Relaxed surfaces of CuHgAgSnSe4 (I-4)

Miller indices refer to the conventional cell with roughly a = 6.0 Å, c = 11.6 Å. A slab's termination, or an adsorbate's site, needn't be the most stable one. Unless it was free, the lattice is the bulk crystal's, which may come from another functional.

A (101) slab (3 Ag, 3 Cu, 3 Hg, 12 Se and 3 Sn atoms), relaxed in r2SCAN with the first 10 atoms held:
24
Lattice="6.023 0 0 -3.0115 6.5498 0 0 0 29.8824" pbc="T T F"
Ag 3.011 2.583 11.985
Se 1.352 0.59 12.549
Hg 0 5.165 13.322
Se 4.428 3.161 14.154
Sn 0 1.198 14.66
Se 1.66 5.673 15.381
Cu 3.011 3.781 15.997
Se 1.595 1.918 16.554
Ag 0 6.363 17.334
Se -1.66 4.37 17.897
Se 1.462 3.447 7.336
Hg 2.658 1.573 8.625
Se -1.65 5.836 8.675
Sn 0.019 4.007 9.296
Se 4.782 1.88 10.142
Cu -2.914 6.445 10.582
Se 1.584 4.695 11.261
Hg 0.065 2.491 18.648
Se 4.489 0.388 19.457
Sn 3.039 4.961 20.034
Se 1.806 2.776 20.75
Cu 2.7 0.447 20.911
Ag -0.001 4.199 21.679
Se -1.824 5.793 22.181

A (101) slab (6 Ag, 6 Cu, 6 Hg, 24 Se and 6 Sn atoms), relaxed in r2SCAN with the first 22 atoms held:
48
Lattice="7.209 0 0 -2.1769 10.9446 0 0 0 30.4458" pbc="T T F"
Se 3.592 3.222 11.769
Se -1.101 8.694 11.769
Ag 1.088 2.814 12.549
Ag 3.604 8.286 12.549
Se -0.029 5.155 13.112
Se 2.487 10.627 13.112
Hg 4.693 4.471 13.886
Hg 0 9.944 13.886
Se 1.022 1.285 14.717
Se 3.538 6.758 14.717
Sn 5.781 0.656 15.223
Sn 1.088 6.129 15.223
Se 4.461 2.751 15.945
Se -0.232 8.224 15.945
Cu 2.177 2.314 16.56
Cu 4.693 7.786 16.56
Se 1.076 4.379 17.118
Se 3.592 9.851 17.118
Ag 5.781 3.971 17.897
Ag 1.088 9.443 17.897
Se 2.148 0.839 18.461
Se 4.664 6.311 18.461
Se 5.113 9.611 7.683
Se 2.363 4.242 7.756
Ag 3.176 1.979 8.278
Hg 3.385 8.45 9.018
Hg 0.216 3.523 9.188
Se 5.969 5.717 9.161
Se 1.463 10.764 9.336
Sn -1.015 10.404 9.85
Sn 3.643 4.951 9.897
Se -0.275 1.495 10.672
Se 2.192 6.976 10.666
Cu 4.557 1.107 11.155
Cu -0.218 6.553 11.162
Hg 6.955 0.024 19.347
Hg 2.316 5.49 19.373
Se 0.937 7.793 19.948
Se 5.77 2.355 19.96
Sn 3.299 1.867 20.58
Sn 5.743 7.102 20.679
Cu -0.291 3.906 21.31
Se 4.288 9.19 21.304
Se 2.028 3.929 21.442
Cu 1.785 9.405 21.364
Ag -0.854 10.295 22.143
Se 5.686 5.46 22.507
Se 3.536 0.345 22.634

A (001) slab (6 Ag, 6 Cu, 6 Hg, 24 Se and 6 Sn atoms), relaxed in r2SCAN with the first 28 atoms held:
48
Lattice="8.5178 0 0 0 8.5178 0 0 0 31.8494" pbc="T T F"
Se 4.305 1.957 11.619
Se 8.472 2.301 11.619
Se 0.046 6.216 11.619
Se 4.213 6.56 11.619
Hg 0 0 13.016
Cu 4.259 0 13.016
Cu 0 4.259 13.016
Hg 4.259 4.259 13.016
Se 2.301 0.046 14.414
Se 1.957 4.213 14.414
Se 6.56 4.305 14.414
Se 6.216 8.472 14.414
Sn 2.129 2.129 15.925
Ag 6.388 2.129 15.925
Ag 2.129 6.388 15.925
Sn 6.388 6.388 15.925
Se 0.046 1.957 17.435
Se 4.213 2.301 17.435
Se 4.305 6.216 17.435
Se 8.472 6.56 17.435
Cu 0 0 18.833
Hg 4.259 0 18.833
Hg 0 4.259 18.833
Cu 4.259 4.259 18.833
Se 6.56 0.046 20.231
Se 6.216 4.213 20.231
Se 2.301 4.305 20.231
Se 1.957 8.472 20.231
Hg 4.259 0 5.339
Se 6.305 0.323 8.41
Se 2.213 8.195 8.41
Cu 0 0 8.581
Se 3.084 4.148 8.695
Se 5.434 4.37 8.695
Ag 2.07 1.706 10.094
Sn 6.305 2.231 10.092
Sn 2.213 6.287 10.092
Ag 6.448 6.812 10.094
Sn 6.482 2.099 21.727
Sn 2.035 6.419 21.727
Ag 2.011 2.17 21.844
Ag 6.507 6.348 21.844
Se 4.375 1.813 23.253
Cu 0 4.259 23.316
Se 4.142 6.705 23.253
Se 8.393 2.025 23.398
Hg 4.259 4.259 23.428
Se 0.124 6.493 23.398

A (213) slab (5 Ag, 5 Cu, 5 Hg, 20 Se and 5 Sn atoms), relaxed in r2SCAN with the first 15 atoms held:
40
Lattice="7.209 0 0 2.5161 13.2307 0 0 0 25.3388" pbc="T T F"
Se 2.284 0.151 10.762
Sn 6.121 11.174 10.949
Se 6.108 2.114 11.178
Cu 0 0 11.502
Se 2.487 4.425 11.624
Ag 3.604 2.056 12.055
Se 6.054 6.54 12.444
Hg 7.209 4.113 12.608
Se 2.284 8.377 12.975
Sn 3.604 6.169 13.161
Se 6.108 10.34 13.39
Cu 7.209 8.225 13.714
Se 2.487 12.65 13.837
Ag 3.604 10.282 14.267
Se 3.538 1.535 14.657
Se 5.01 1.531 7.18
Se 1.303 3.545 7.919
Hg 2.776 1.52 8.586
Se 4.778 5.355 8.56
Ag 8.27 12.916 8.633
Se 1.382 7.164 8.701
Sn 6.113 3.23 8.813
Cu 2.489 5.187 9.278
Se 5.083 9.501 9.366
Ag 6.266 7.149 9.802
Hg 2.718 8.674 10.23
Se 8.649 11.312 10.454
Hg 7.296 12.232 14.97
Se 7.034 3.391 15.22
Cu 4.711 3.393 15.337
Sn 1.097 1.116 15.46
Se 3.68 5.469 15.675
Ag 1.09 5.506 15.899
Se 7.296 7.838 16.094
Hg 4.737 7.856 16.453
Se 3.382 9.944 16.944
Se 7.036 11.731 17.509
Cu 4.706 11.827 17.494
Se 0.838 0.416 17.836
Sn 8.155 9.405 18.143

A (123) slab (5 Ag, 5 Cu, 5 Hg, 20 Se and 5 Sn atoms), relaxed in r2SCAN with the first 15 atoms held:
40
Lattice="7.209 0 0 -2.5161 13.2307 0 0 0 25.0709" pbc="T T F"
Cu 2.177 1.785 10.518
Se 3.332 3.88 10.772
Ag 3.265 12.959 11.071
Se -0.107 2.025 11.234
Hg -0.339 10.903 11.624
Se 3.277 0.119 11.86
Sn 3.265 8.846 12.177
Se 4.383 11.126 12.632
Cu -0.339 6.79 12.731
Se 0.816 8.885 12.984
Ag 3.265 4.734 13.284
Se 4.586 7.03 13.446
Hg -0.339 2.677 13.837
Se 0.761 5.124 14.072
Sn 3.265 0.621 14.39
Sn -1.291 12.209 7.272
Se 5.905 3.333 7.449
Hg 4.592 1.105 7.89
Se 2.051 1.319 8.156
Se 3.51 12.225 8.511
Cu 2.14 10.421 8.884
Se -0.167 10.445 8.988
Ag -1.389 8.254 9.376
Se 3.234 8.438 9.575
Sn 5.812 3.816 9.877
Hg 2.241 6.049 9.96
Se -0.359 6.138 10.392
Se 4.386 2.924 14.826
Cu 4.146 11.6 15.003
Se 0.758 0.544 15.093
Ag 0.545 9.912 15.495
Se 1.97 12.114 15.777
Hg 4.332 7.951 16.26
Se -1.816 10.27 16.428
Sn 0.634 5.835 16.58
Cu 3.851 4.195 16.712
Ag 1.268 2.301 16.773
Se 1.73 8.082 16.956
Se 5.409 5.81 17.417
Se 1.961 4.252 18.101
